Relaxed structures from a DFT study of a free-standing (100) film of 6 cation layers cut from tetragonal (P42/nmc) HfO2; indexed on a 3.6 × 3.6 × 5.2 Å cell, bare

They can include metastable forms, forms that only their symmetry keeps from distorting, and reference structures, such as a clean host or a free molecule. Many lattices were held, and may come from another functional. Learned potentials proposed many of the starting structures, and made any amorphous part.

A film (12 Hf and 24 O atoms), relaxed in r2SCAN+rVV10:
36
Lattice="5.1571 0 0 0 7.1306 0 0 0 23.3" pbc="T T F"
O 0.55 1.775 6.985
O 2.963 1.775 7.044
O 0.55 5.34 6.985
O 2.963 5.341 7.044
Hf 1.686 3.558 7.375
Hf 1.686 7.123 7.375
Hf 4.323 1.775 8.524
Hf 4.323 5.34 8.524
O 0.278 3.557 8.796
O 0.278 7.123 8.796
O 2.95 3.558 8.937
O 2.95 7.123 8.937
O 3.974 1.775 10.661
O 3.974 5.34 10.661
O 1.492 1.775 10.788
O 1.492 5.341 10.788
Hf 2.525 3.558 11.023
Hf 2.525 7.123 11.023
Hf 0.043 1.775 12.278
Hf 0.043 5.341 12.278
O 1.077 3.558 12.512
O 1.077 7.123 12.512
O 3.752 3.558 12.639
O 3.752 7.124 12.639
O 4.775 1.776 14.363
O 4.775 5.341 14.363
O 2.291 1.776 14.504
O 2.291 5.341 14.504
Hf 3.403 3.558 14.776
Hf 3.403 7.124 14.776
Hf 0.882 1.776 15.925
Hf 0.882 5.341 15.925
O 2.018 3.559 16.315
O 4.762 3.558 16.256
O 2.018 7.124 16.315
O 4.762 7.124 16.256
